Relaxed structures from a DFT study of the reaction SiH3* + H* → SiH2* + H2(g) (elimination from an adsorbed fragment; the group's H leaves with the other site's H) at two bonded surface atoms (Ga-H and N-SiH3) on otherwise clean GaN(10-10)

They can include metastable forms and reference structures, such as a clean host or a free molecule. Learned potentials proposed many of the starting structures, and made any amorphous part.

A slab (Ga48H20N48Si), relaxed in r2SCAN+rVV10 with the first 48 atoms held:
117
Lattice="12.7076 0 0 0 10.3482 0 0 0 22.5" pbc="T T F"
H 0 4.658 6
H 3.177 4.658 6
H 6.354 4.658 6
H 9.531 4.658 6
H 0 9.832 6
H 3.177 9.832 6
H 6.354 9.832 6
H 9.531 9.832 6
H 0 2.281 6.529
H 3.177 2.281 6.529
H 6.354 2.281 6.529
H 9.531 2.281 6.529
H 0 7.455 6.529
H 3.177 7.455 6.529
H 6.354 7.455 6.529
H 9.531 7.455 6.529
Ga 0 0 7.483
Ga 3.177 0 7.483
Ga 6.354 0 7.483
Ga 9.531 0 7.483
N 0 1.949 7.483
N 3.177 1.949 7.483
N 6.354 1.949 7.483
N 9.531 1.949 7.483
Ga 0 5.174 7.483
Ga 3.177 5.174 7.483
Ga 6.354 5.174 7.483
Ga 9.531 5.174 7.483
N 0 7.123 7.483
N 3.177 7.123 7.483
N 6.354 7.123 7.483
N 9.531 7.123 7.483
Ga 1.589 2.587 8.4
Ga 4.765 2.587 8.4
Ga 7.942 2.587 8.4
Ga 11.119 2.587 8.4
N 1.589 4.536 8.4
N 4.765 4.536 8.4
N 7.942 4.536 8.4
N 11.119 4.536 8.4
Ga 1.589 7.761 8.4
Ga 4.765 7.761 8.4
Ga 7.942 7.761 8.4
Ga 11.119 7.761 8.4
N 1.589 9.71 8.4
N 4.765 9.71 8.4
N 7.942 9.71 8.4
N 11.119 9.71 8.4
N 1.599 1.931 10.226
N 4.765 1.921 10.212
N 7.932 1.931 10.226
N 11.119 1.925 10.222
Ga 1.587 5.132 10.241
Ga 4.765 5.144 10.227
Ga 7.944 5.132 10.241
Ga 11.119 5.132 10.248
N 1.594 7.096 10.221
N 4.765 7.101 10.218
N 7.937 7.096 10.221
N 11.119 7.096 10.221
Ga 1.59 10.314 10.245
Ga 4.765 10.309 10.244
Ga 7.941 10.314 10.245
Ga 11.119 10.307 10.246
Ga 0.005 2.584 11.106
Ga 3.203 2.563 11.143
Ga 6.327 2.563 11.143
Ga 9.525 2.584 11.107
Ga 0.002 7.76 11.105
Ga 3.183 7.774 11.112
Ga 6.348 7.774 11.112
Ga 9.528 7.76 11.105
N 0.003 4.522 11.167
N 3.194 4.511 11.154
N 6.337 4.511 11.154
N 9.527 4.522 11.167
N 0.001 9.696 11.16
N 3.176 9.705 11.161
N 6.354 9.705 11.161
N 9.53 9.696 11.16
N 0.002 1.904 12.999
N 3.211 1.931 13.007
N 6.319 1.931 13.007
N 9.529 1.905 12.999
Ga 3.132 5.132 12.997
Ga 6.398 5.132 12.996
N 0.001 7.075 12.998
N 3.177 7.071 12.98
N 6.354 7.071 12.98
N 9.53 7.075 12.997
Ga 0.001 5.129 13.093
Ga 9.53 5.129 13.092
Ga 0.002 10.305 13.085
Ga 3.189 10.318 13.089
Ga 6.341 10.318 13.09
Ga 9.529 10.305 13.084
Ga 1.605 2.705 13.628
Ga 7.926 2.706 13.628
Ga 11.119 2.721 13.635
Ga 1.594 7.902 13.624
Ga 7.937 7.902 13.624
Ga 11.119 7.898 13.633
Ga 4.765 7.86 13.725
N 1.601 4.505 13.887
N 7.929 4.506 13.887
N 11.119 4.512 13.897
N 4.765 4.553 13.935
N 1.594 9.691 13.882
N 4.765 9.668 13.879
N 7.937 9.69 13.882
N 11.119 9.689 13.887
Ga 4.765 2.529 14.038
H 4.766 6.768 15.375
Si 4.765 5.223 15.53
H 4.765 2.178 15.55
H 3.534 4.955 16.302
H 5.993 4.952 16.305

A slab (Ga48H18N48Si), relaxed in r2SCAN+rVV10 with the first 48 atoms held:
115
Lattice="12.7076 0 0 0 10.3482 0 0 0 22.5" pbc="T T F"
H 0 4.658 6
H 3.177 4.658 6
H 6.354 4.658 6
H 9.531 4.658 6
H 0 9.832 6
H 3.177 9.832 6
H 6.354 9.832 6
H 9.531 9.832 6
H 0 2.281 6.529
H 3.177 2.281 6.529
H 6.354 2.281 6.529
H 9.531 2.281 6.529
H 0 7.455 6.529
H 3.177 7.455 6.529
H 6.354 7.455 6.529
H 9.531 7.455 6.529
Ga 0 0 7.483
Ga 3.177 0 7.483
Ga 6.354 0 7.483
Ga 9.531 0 7.483
N 0 1.949 7.483
N 3.177 1.949 7.483
N 6.354 1.949 7.483
N 9.531 1.949 7.483
Ga 0 5.174 7.483
Ga 3.177 5.174 7.483
Ga 6.354 5.174 7.483
Ga 9.531 5.174 7.483
N 0 7.123 7.483
N 3.177 7.123 7.483
N 6.354 7.123 7.483
N 9.531 7.123 7.483
Ga 1.589 2.587 8.4
Ga 4.765 2.587 8.4
Ga 7.942 2.587 8.4
Ga 11.119 2.587 8.4
N 1.589 4.536 8.4
N 4.765 4.536 8.4
N 7.942 4.536 8.4
N 11.119 4.536 8.4
Ga 1.589 7.761 8.4
Ga 4.765 7.761 8.4
Ga 7.942 7.761 8.4
Ga 11.119 7.761 8.4
N 1.589 9.71 8.4
N 4.765 9.71 8.4
N 7.942 9.71 8.4
N 11.119 9.71 8.4
N 1.589 1.923 10.223
N 4.765 1.923 10.219
N 7.942 1.924 10.223
N 11.118 1.922 10.22
Ga 1.587 5.14 10.243
Ga 4.763 5.147 10.234
Ga 7.942 5.14 10.243
Ga 11.117 5.135 10.245
N 1.6 7.1 10.223
N 4.767 7.101 10.215
N 7.936 7.1 10.219
N 11.122 7.097 10.222
Ga 1.591 10.301 10.248
Ga 4.765 10.303 10.244
Ga 7.942 10.303 10.247
Ga 11.12 10.303 10.246
Ga 3.178 2.576 11.103
Ga 6.353 2.572 11.104
Ga 9.531 2.587 11.108
Ga 12.705 2.587 11.105
Ga 0.008 7.756 11.111
Ga 3.197 7.769 11.135
Ga 6.34 7.771 11.126
Ga 9.528 7.757 11.108
N 0 4.522 11.16
N 3.189 4.514 11.165
N 6.336 4.511 11.168
N 9.526 4.522 11.164
N 0.001 9.692 11.159
N 3.18 9.705 11.162
N 6.353 9.708 11.161
N 9.531 9.693 11.16
N 3.195 1.908 13.008
N 6.343 1.912 13.012
N 9.528 1.899 12.997
N 12.703 1.892 12.991
Ga 3.121 5.171 13.035
Ga 6.403 5.169 13.027
N 0.006 7.075 13.005
N 3.191 7.091 12.986
N 6.357 7.088 12.964
N 9.535 7.076 12.999
Ga 9.534 5.133 13.09
Ga 12.699 5.13 13.087
Ga 0.004 10.292 13.083
Ga 3.207 10.271 13.096
Ga 6.328 10.274 13.097
Ga 9.529 10.297 13.084
Ga 1.582 2.702 13.625
Ga 7.947 2.716 13.64
Ga 11.119 2.713 13.638
Ga 1.606 7.89 13.649
Ga 7.936 7.893 13.629
Ga 11.123 7.895 13.64
Ga 4.768 2.703 13.652
N 1.584 4.491 13.863
N 7.935 4.509 13.883
N 11.117 4.504 13.891
Ga 4.776 7.801 13.909
N 1.594 9.687 13.881
N 4.768 9.654 13.908
N 7.939 9.687 13.88
N 11.12 9.687 13.886
N 4.753 4.56 13.95
H 5.095 6.842 15.312
Si 4.759 5.254 15.702
H 3.288 5.669 15.738
